Relaxed surfaces of HfZr2O3 (P-62m)

Miller indices refer to the conventional cell with roughly a = 5.3 Å, c = 3.2 Å. A slab's termination, or an adsorbate's site, needn't be the most stable one. Unless it was free, the lattice is the bulk crystal's, which may come from another functional.

A (10-11) slab (5 Hf, 15 O and 10 Zr atoms), relaxed in r2SCAN:
30
Lattice="5.266 0 0 2.633 5.5662 0 0 0 27.5517" pbc="T T F"
O 0.968 1.62 7.677
Zr 5.343 3.396 8.132
O 5.808 5.559 8.549
Hf 5.252 0.115 8.636
Zr 2.651 2.133 8.949
O 3.681 4.123 9.591
O 6.314 3.3 10.098
Zr 5.266 5.239 10.721
O 3.161 1.843 11.154
Hf 5.266 1.842 11.18
Zr 2.632 3.99 11.591
O 1.053 0.334 12.212
O 6.323 5.156 12.731
Zr 2.633 1.499 13.338
O 3.158 3.659 13.776
Hf 5.267 3.659 13.776
Zr 5.266 0.253 14.214
O 1.057 2.162 14.821
O 3.686 1.418 15.34
Zr 2.632 3.328 15.961
O 3.161 5.475 16.398
Hf 5.266 5.476 16.372
Zr 5.266 2.079 16.831
O 6.314 4.018 17.454
O 3.681 3.195 17.961
Zr 2.651 5.185 18.603
Hf 2.619 1.637 18.915
O 5.808 1.759 19.003
Zr 5.343 3.922 19.419
O 3.601 0.133 19.875

A (11-20) slab (5 Hf, 15 O and 10 Zr atoms), relaxed in r2SCAN with the first 11 atoms held:
30
Lattice="3.1912 0 0 0 9.121 0 0 0 26.586" pbc="T T F"
O 0 1.825 11.187
O 0 7.296 11.187
Zr 1.596 1.52 12.766
Hf 0 4.561 12.766
Zr 1.596 7.601 12.766
O 0 0 13.291
O 0 2.735 13.82
O 0 6.386 13.82
Hf 0 0 15.399
Zr 1.596 3.04 15.399
Zr 1.596 6.081 15.399
O 0 0 7.42
Hf 0 4.561 7.464
Zr 1.596 1.526 7.588
Zr 1.596 7.595 7.588
O 0 2.791 8.593
O 0 6.33 8.593
Hf 0 0 10.098
Zr 1.596 3.049 10.14
Zr 1.596 6.072 10.14
O 0 4.561 10.675
O 0 4.561 15.906
O 0 1.826 16.442
O 0 7.295 16.442
Hf 0 4.561 18.007
Zr 1.596 1.563 18.09
Zr 1.596 7.558 18.09
O 0 0 18.578
O 0 2.759 18.944
O 0 6.362 18.944

A (11-22) slab (8 Hf, 24 O and 16 Zr atoms), relaxed in r2SCAN with the first 18 atoms held:
48
Lattice="6.1575 0 0 0 9.121 0 0 0 26.1907" pbc="T T F"
Hf 1.654 0 11.322
Zr 4.733 1.52 11.322
Zr 4.733 7.601 11.322
O 1.205 4.561 11.594
O 0.753 1.825 11.868
O 0.753 7.296 11.868
Zr 2.481 3.04 12.686
Hf 5.56 4.561 12.686
Zr 2.481 6.081 12.686
O 5.11 0 12.958
O 4.658 2.735 13.232
O 4.658 6.386 13.232
Hf 3.308 0 14.051
Zr 0.229 1.52 14.051
Zr 0.229 7.601 14.051
O 2.859 4.561 14.323
O 2.406 1.825 14.597
O 2.406 7.296 14.597
O 1.922 0 7.691
Zr 3.14 1.437 8.583
Zr 3.14 7.684 8.583
Hf 0.102 0 8.682
O 5.255 1.788 9.145
O 5.739 4.561 9.068
O 5.255 7.333 9.145
Zr 0.79 3.031 9.919
Zr 0.79 6.09 9.919
Hf 3.995 4.561 10.053
O 3.404 0 10.211
O 3.043 2.75 10.504
O 3.043 6.371 10.504
Zr 4.121 3.028 15.408
Hf 1.024 4.561 15.375
Zr 4.121 6.093 15.408
O 0.598 0 15.696
O 0.148 2.75 15.964
O 0.148 6.371 15.964
Hf 4.925 0 16.753
Zr 1.915 1.562 16.814
Zr 1.915 7.559 16.814
O 4.387 4.561 17.011
O 4.061 1.835 17.339
O 4.061 7.286 17.339
Hf 2.529 4.561 18.011
Zr 5.764 3.042 18.09
Zr 5.764 6.079 18.09
O 1.598 2.842 18.521
O 1.598 6.279 18.521

A (21-30) slab (6 Hf, 18 O and 12 Zr atoms), relaxed in r2SCAN with the first 15 atoms held:
36
Lattice="3.1912 0 0 0 13.9326 0 0 0 25.573" pbc="T T F"
Zr 1.596 12.937 10.947
O 0 0.597 11.176
O 0 3.383 11.178
Hf 0 9.952 11.522
Zr 1.596 6.966 12.097
O 0 11.944 12.212
Zr 1.596 3.981 12.671
O 0 5.573 12.9
O 0 8.359 12.902
Hf 0 0.995 13.246
Zr 1.596 11.942 13.82
O 0 2.987 13.936
Zr 1.596 8.957 14.395
O 0 10.549 14.623
O 0 13.334 14.626
O 0 4.234 7.588
Zr 1.596 3.024 7.664
Hf 0 13.869 8.023
Zr 1.596 10.956 8.727
O 0 1.887 8.807
O 0 9.429 8.846
Zr 1.596 7.997 9.328
O 0 12.388 9.486
Hf 0 4.992 9.696
Zr 1.596 1.968 10.41
O 0 6.938 10.525
Hf 0 5.912 15.065
Zr 1.596 3.003 15.596
O 0 7.976 15.673
O 0 4.275 16.227
Zr 1.596 13.91 16.173
O 0 1.562 16.362
Hf 0 11.018 16.67
Zr 1.596 8.274 17.229
O 0 12.91 17.273
O 0 9.315 17.977
